Relaxed structures: P-62m TaN(10-10) on Pm-3m FeCo(110)

3 cells of TaN(10-10) on 4 of FeCo(110), with [0001] along [001]; the film is strained by +2.7% and −2.6% in the plane and −0.4% along its normal. The learned potential PET-MAD placed the film on the substrate, for up to three pairs of terminations. DFT then relaxed up to 6 Å on each side of the interface, with the rest of the substrate held and the rest of the film rigid, and the same atoms of each slab alone.

The interface (24 Co, 24 Fe, 27 N and 27 Ta atoms), relaxed in r2SCAN+rVV10:
102
Lattice="2.8279 0 0 0 15.9972 0 0 0 38.4" pbc="T T F"
Co 1.414 0 7.463
Fe 0 2 7.463
Co 1.414 3.999 7.463
Fe 0 5.999 7.463
Co 1.414 7.999 7.463
Fe 0 9.998 7.463
Co 1.414 11.998 7.463
Fe 0 13.998 7.463
Fe 0 0 9.463
Co 1.414 2 9.463
Fe 0 3.999 9.463
Co 1.414 5.999 9.463
Fe 0 7.999 9.463
Co 1.414 9.998 9.463
Fe 0 11.998 9.463
Co 1.414 13.998 9.463
Co 1.414 0 11.463
Fe 0 2 11.463
Co 1.414 3.999 11.463
Fe 0 5.999 11.463
Co 1.414 7.999 11.463
Fe 0 9.998 11.463
Co 1.414 11.998 11.463
Fe 0 13.998 11.463
Co 1.414 9.994 13.414
Co 1.414 14.004 13.444
Fe 0 0.008 13.466
Co 1.414 2 13.478
Fe 0 4.003 13.455
Co 1.414 5.997 13.479
Fe 0 7.984 13.469
Fe 0 12 13.473
Co 1.415 4 15.423
Fe 0 10.005 15.354
Fe 0 13.963 15.43
Fe 0.001 1.991 15.522
Fe 0 6.043 15.531
Co 1.414 8.011 15.467
Co 1.414 11.993 15.46
Co 1.414 15.987 15.462
Co 1.414 10.04 17.177
Fe 0.001 4.059 17.336
Co 1.413 13.902 17.321
Fe 0.001 15.941 17.448
Co 1.415 1.97 17.548
Co 1.415 6.033 17.529
Fe 0.001 8.057 17.593
Fe 2.827 11.891 17.831
N 1.418 7.533 19.32
N 1.418 12.916 19.335
N 1.418 2.138 19.534
Ta 1.417 4.102 19.521
Ta 1.417 9.566 19.506
Ta 1.419 14.936 19.561
Ta 0.004 7.021 20.812
Ta 0.004 12.345 20.819
Ta 0.004 1.663 20.949
N 1.418 5.41 21.134
N 1.418 10.758 21.183
N 1.418 0.071 21.261
N 1.418 8.06 22.099
N 1.418 13.383 22.111
N 1.418 2.756 22.179
Ta 0.004 4.369 22.396
Ta 0.004 9.682 22.382
Ta 0.004 14.98 22.428
Ta 1.418 1.667 23.904
N 1.418 4.954 23.899
Ta 1.418 7.017 23.871
N 1.418 10.261 23.895
Ta 1.418 12.33 23.876
N 1.418 15.588 23.916
Ta 0.004 4.345 25.391
Ta 0.004 9.678 25.391
Ta 0.004 15.01 25.391
N 1.418 2.721 25.645
N 1.418 8.054 25.645
N 1.418 13.386 25.645
N 1.418 0.055 26.627
N 1.418 5.388 26.627
N 1.418 10.72 26.627
Ta 0.004 1.669 26.886
Ta 0.004 7.001 26.886
Ta 0.004 12.334 26.886
N 1.418 2.252 28.397
Ta 1.419 4.32 28.361
N 1.418 7.585 28.397
Ta 1.419 9.653 28.361
N 1.418 12.917 28.397
Ta 1.419 14.985 28.361
Ta 0.006 1.618 29.883
Ta 0.006 6.95 29.883
Ta 0.006 12.283 29.883
N 1.418 0.008 30.217
N 1.418 5.341 30.217
N 1.418 10.673 30.217
N 1.42 2.619 31.152
Ta 0.002 4.107 31.156
N 1.42 7.952 31.152
Ta 0.002 9.439 31.156
N 1.42 13.284 31.152
Ta 0.002 14.772 31.156

The strained slab of P-62m TaN(10-10) alone (27 N and 27 Ta atoms), relaxed in r2SCAN+rVV10:
54
Lattice="2.8279 0 0 0 15.9972 0 0 0 25.6" pbc="T T F"
Ta 1.419 4.036 6.949
Ta 1.419 9.368 6.949
Ta 1.419 14.701 6.949
N 1.418 2.121 7.027
N 1.418 7.453 7.027
N 1.418 12.786 7.027
Ta 0.004 1.524 8.395
Ta 0.004 6.857 8.395
Ta 0.004 12.189 8.395
N 1.418 5.183 8.629
N 1.418 10.516 8.629
N 1.418 15.848 8.629
N 1.418 2.549 9.691
N 1.418 7.882 9.691
N 1.418 13.214 9.691
Ta 0.004 4.164 9.906
Ta 0.004 9.496 9.906
Ta 0.004 14.829 9.906
Ta 1.418 1.489 11.416
N 1.418 4.755 11.409
Ta 1.418 6.822 11.416
N 1.418 10.087 11.409
Ta 1.418 12.154 11.416
N 1.418 15.419 11.409
Ta 0.004 4.172 12.907
Ta 0.004 9.504 12.907
Ta 0.004 14.837 12.907
N 1.418 2.548 13.161
N 1.418 7.88 13.161
N 1.418 13.213 13.161
N 1.419 5.214 14.143
N 1.419 10.547 14.143
N 1.419 15.879 14.143
Ta 0.004 1.495 14.402
Ta 0.004 6.828 14.402
Ta 0.004 12.16 14.402
N 1.418 2.079 15.913
Ta 1.419 4.147 15.876
N 1.418 7.411 15.913
Ta 1.419 9.479 15.876
N 1.418 12.744 15.913
Ta 1.419 14.812 15.876
Ta 0.007 1.444 17.398
Ta 0.007 6.777 17.398
Ta 0.007 12.109 17.398
N 1.419 5.167 17.733
N 1.419 10.5 17.733
N 1.419 15.832 17.733
N 1.42 2.446 18.668
Ta 0.002 3.934 18.672
N 1.42 7.778 18.668
Ta 0.002 9.266 18.672
N 1.42 13.111 18.668
Ta 0.002 14.598 18.672

The interface (24 Co, 24 Fe, 27 N and 27 Ta atoms), relaxed in r2SCAN+rVV10:
102
Lattice="2.8279 0 0 0 15.9972 0 0 0 38.4" pbc="T T F"
Co 1.414 0 7.174
Fe 0 2 7.174
Co 1.414 3.999 7.174
Fe 0 5.999 7.174
Co 1.414 7.999 7.174
Fe 0 9.998 7.174
Co 1.414 11.998 7.174
Fe 0 13.998 7.174
Fe 0 0 9.174
Co 1.414 2 9.174
Fe 0 3.999 9.174
Co 1.414 5.999 9.174
Fe 0 7.999 9.174
Co 1.414 9.998 9.174
Fe 0 11.998 9.174
Co 1.414 13.998 9.174
Co 1.414 0 11.173
Fe 0 2 11.173
Co 1.414 3.999 11.173
Fe 0 5.999 11.173
Co 1.414 7.999 11.173
Fe 0 9.998 11.173
Co 1.414 11.998 11.173
Fe 0 13.998 11.173
Fe 0 8.004 13.123
Fe 0 0 13.225
Co 1.414 1.999 13.184
Fe 0 3.995 13.184
Co 1.414 5.99 13.152
Co 1.414 10.009 13.166
Fe 0 12.004 13.16
Co 1.414 14.009 13.172
Co 1.414 7.994 15.04
Co 1.414 12.012 15.12
Fe 0 1.983 15.191
Co 1.414 4.006 15.198
Fe 0 5.991 15.155
Fe 0 10.032 15.201
Fe 0 14.007 15.184
Co 1.414 15.995 15.27
Fe 2.827 8.111 16.901
Co 1.415 2.052 17.112
Co 1.414 6.07 17.127
Fe 0 11.875 17.099
Co 1.415 13.944 17.092
Fe 0.001 4.054 17.258
Co 1.414 9.931 17.326
Fe 0.001 15.85 17.575
N 1.415 0.834 18.837
N 1.415 11.527 18.791
N 1.416 6.081 19.043
Ta 0.001 13.079 19.237
Ta 0.001 2.283 19.31
Ta 0.003 7.551 19.279
Ta 1.416 10.409 20.525
Ta 1.416 4.961 20.646
Ta 1.415 15.695 20.557
N 1.415 2.913 20.749
N 1.416 8.348 20.689
N 1.416 13.646 20.718
Ta 0.002 2.345 22.217
Ta 0.002 7.737 22.179
Ta 0.002 13.032 22.179
N 1.415 0.708 22.385
N 1.416 6.093 22.392
N 1.416 11.399 22.358
N 1.416 3.427 23.418
N 1.416 8.767 23.41
N 1.416 14.079 23.411
Ta 0.001 5.049 23.629
Ta 0.001 10.379 23.624
Ta 0.001 15.687 23.637
N 1.415 0.298 25.143
Ta 1.417 2.346 25.14
N 1.415 5.63 25.143
Ta 1.417 7.678 25.14
N 1.415 10.963 25.143
Ta 1.417 13.011 25.14
Ta 0.001 5.033 26.647
Ta 0.001 10.365 26.647
Ta 0.001 15.698 26.647
N 1.415 3.415 26.877
N 1.415 8.747 26.877
N 1.415 14.08 26.877
N 1.416 0.741 27.901
N 1.416 6.074 27.901
N 1.416 11.406 27.901
Ta 0.001 2.362 28.106
Ta 0.001 7.695 28.106
Ta 0.001 13.027 28.106
N 1.415 2.934 29.632
N 1.415 8.267 29.632
N 1.415 13.599 29.632
Ta 1.417 4.986 29.656
Ta 1.417 10.318 29.656
Ta 1.417 15.65 29.656
Ta 0.002 2.103 30.976
Ta 0.002 7.436 30.976
Ta 0.002 12.768 30.976
N 1.417 0.735 31.296
N 1.417 6.067 31.296
N 1.417 11.4 31.296

The strained slab of P-62m TaN(10-10) alone (27 N and 27 Ta atoms), relaxed in r2SCAN+rVV10:
54
Lattice="2.8279 0 0 0 15.9972 0 0 0 25.6" pbc="T T F"
N 1.426 0.593 6.593
N 1.426 5.925 6.593
N 1.426 11.258 6.593
Ta 0.012 1.889 6.971
Ta 0.012 7.221 6.97
Ta 0.012 12.554 6.971
Ta 1.425 4.734 8.242
Ta 1.425 10.066 8.242
Ta 1.425 15.399 8.242
N 1.426 2.686 8.368
N 1.426 8.018 8.368
N 1.426 13.35 8.368
Ta 0.012 2.086 9.842
Ta 0.012 7.418 9.842
Ta 0.012 12.751 9.842
N 1.425 0.44 10.037
N 1.425 5.772 10.037
N 1.425 11.105 10.037
N 1.426 3.139 11.068
N 1.426 8.471 11.068
N 1.426 13.804 11.068
Ta 0.011 4.747 11.29
Ta 0.011 10.08 11.29
Ta 0.011 15.412 11.29
N 1.425 0.012 12.8
Ta 1.427 2.059 12.798
N 1.425 5.344 12.8
Ta 1.427 7.392 12.798
N 1.425 10.677 12.8
Ta 1.427 12.724 12.798
Ta 0.011 4.746 14.304
Ta 0.011 10.079 14.304
Ta 0.011 15.411 14.304
N 1.425 3.129 14.534
N 1.425 8.461 14.534
N 1.425 13.793 14.534
N 1.426 0.455 15.558
N 1.426 5.787 15.558
N 1.426 11.12 15.558
Ta 0.011 2.076 15.763
Ta 0.011 7.408 15.763
Ta 0.011 12.741 15.763
N 1.425 2.648 17.289
Ta 1.427 4.699 17.313
N 1.425 7.981 17.289
Ta 1.427 10.032 17.313
N 1.425 13.313 17.289
Ta 1.427 15.364 17.313
Ta 0.012 1.817 18.633
Ta 0.012 7.149 18.633
Ta 0.012 12.482 18.633
N 1.427 0.449 18.953
N 1.427 5.781 18.953
N 1.427 11.113 18.953

The interface (24 Co, 24 Fe, 27 N and 27 Ta atoms), relaxed in r2SCAN+rVV10:
102
Lattice="2.8279 0 0 0 15.9972 0 0 0 38.4" pbc="T T F"
Co 1.414 0 7.22
Fe 0 2 7.22
Co 1.414 3.999 7.22
Fe 0 5.999 7.22
Co 1.414 7.999 7.22
Fe 0 9.998 7.22
Co 1.414 11.998 7.22
Fe 0 13.998 7.22
Fe 0 0 9.22
Co 1.414 2 9.22
Fe 0 3.999 9.22
Co 1.414 5.999 9.22
Fe 0 7.999 9.22
Co 1.414 9.998 9.22
Fe 0 11.998 9.22
Co 1.414 13.998 9.22
Co 1.414 0 11.22
Fe 0 2 11.22
Co 1.414 3.999 11.22
Fe 0 5.999 11.22
Co 1.414 7.999 11.22
Fe 0 9.998 11.22
Co 1.414 11.998 11.22
Fe 0 13.998 11.22
Co 1.411 1.996 13.202
Fe 2.826 3.994 13.222
Co 1.412 6.003 13.166
Fe 0.002 8.018 13.2
Co 1.416 10.01 13.232
Fe 0.004 12.005 13.222
Co 1.419 14.005 13.232
Fe 0.002 15.994 13.25
Fe 2.819 5.983 15.116
Fe 2.817 2.005 15.181
Co 1.407 4 15.207
Co 1.42 8.004 15.154
Co 1.435 11.988 15.202
Fe 0.008 14.019 15.249
Co 1.421 0.01 15.28
Fe 0.005 9.987 15.296
Co 1.412 6.005 16.939
Co 1.382 2.091 17.051
Fe 0.014 7.94 17.153
Fe 0.062 11.979 17.16
Co 1.433 13.975 17.186
Co 1.397 9.905 17.338
Fe 0.024 4.103 17.445
Fe 0.067 15.977 17.447
Ta 1.578 7.108 19.303
Ta 1.603 1.799 19.376
N 0.223 10.873 19.445
Ta 1.616 12.44 19.351
N 0.169 0.226 19.488
N 0.166 5.499 19.487
N 0.181 8.244 20.444
N 0.186 2.932 20.479
N 0.184 13.587 20.455
Ta 1.594 4.519 20.727
Ta 1.608 9.828 20.689
Ta 1.593 15.163 20.693
Ta 0.182 1.848 22.232
N 0.181 5.113 22.229
Ta 0.182 7.185 22.207
N 0.191 10.434 22.198
Ta 0.188 12.51 22.216
N 0.181 15.769 22.201
Ta 1.597 4.515 23.714
Ta 1.601 9.846 23.699
Ta 1.597 15.177 23.7
N 0.184 2.903 23.978
N 0.185 8.235 23.966
N 0.184 13.566 23.968
N 0.185 0.229 24.945
N 0.185 5.561 24.945
N 0.185 10.894 24.945
Ta 1.598 1.852 25.198
Ta 1.598 7.185 25.198
Ta 1.598 12.517 25.198
N 0.184 2.44 26.707
Ta 0.186 4.488 26.681
N 0.184 7.773 26.707
Ta 0.186 9.82 26.681
N 0.184 13.105 26.707
Ta 0.186 15.152 26.681
Ta 1.599 1.838 28.198
Ta 1.599 7.17 28.198
Ta 1.599 12.503 28.198
N 0.185 0.216 28.402
N 0.185 5.548 28.402
N 0.185 10.881 28.402
N 0.187 2.862 29.498
N 0.187 8.194 29.498
N 0.187 13.526 29.498
Ta 1.601 4.54 29.707
Ta 1.601 9.872 29.707
Ta 1.601 15.204 29.707
N 0.184 5.171 31.082
N 0.184 10.503 31.082
N 0.184 15.835 31.082
Ta 0.195 1.728 31.178
Ta 0.195 7.061 31.178
Ta 0.195 12.393 31.178

The strained slab of P-62m TaN(10-10) alone (27 N and 27 Ta atoms), relaxed in r2SCAN+rVV10:
54
Lattice="2.8279 0 0 0 15.9972 0 0 0 25.6" pbc="T T F"
Ta 1.567 1.783 6.886
Ta 1.567 7.115 6.886
Ta 1.567 12.448 6.886
N 0.154 0.29 7.03
N 0.154 5.623 7.03
N 0.154 10.955 7.03
N 0.154 2.993 7.879
N 0.154 8.325 7.879
N 0.154 13.658 7.879
Ta 1.568 4.563 8.23
Ta 1.568 9.895 8.23
Ta 1.568 15.227 8.23
Ta 0.154 1.916 9.688
N 0.154 5.176 9.723
Ta 0.154 7.248 9.688
N 0.154 10.509 9.723
Ta 0.154 12.581 9.688
N 0.154 15.841 9.723
Ta 1.568 4.567 11.216
Ta 1.568 9.899 11.216
Ta 1.568 15.232 11.216
N 0.154 2.953 11.455
N 0.154 8.285 11.455
N 0.154 13.617 11.455
N 0.154 0.282 12.441
N 0.154 5.615 12.441
N 0.154 10.947 12.441
Ta 1.567 1.906 12.694
Ta 1.567 7.238 12.694
Ta 1.567 12.571 12.694
N 0.154 2.494 14.203
Ta 0.155 4.542 14.178
N 0.154 7.827 14.203
Ta 0.155 9.874 14.178
N 0.154 13.159 14.203
Ta 0.155 15.206 14.178
Ta 1.568 1.892 15.694
Ta 1.568 7.224 15.694
Ta 1.568 12.557 15.694
N 0.154 0.27 15.898
N 0.154 5.602 15.898
N 0.154 10.934 15.898
N 0.156 2.915 16.994
N 0.156 8.248 16.994
N 0.156 13.58 16.994
Ta 1.57 4.593 17.203
Ta 1.57 9.926 17.203
Ta 1.57 15.258 17.203
N 0.153 5.224 18.578
N 0.153 10.557 18.578
N 0.153 15.889 18.578
Ta 0.164 1.782 18.674
Ta 0.164 7.114 18.674
Ta 0.164 12.447 18.674
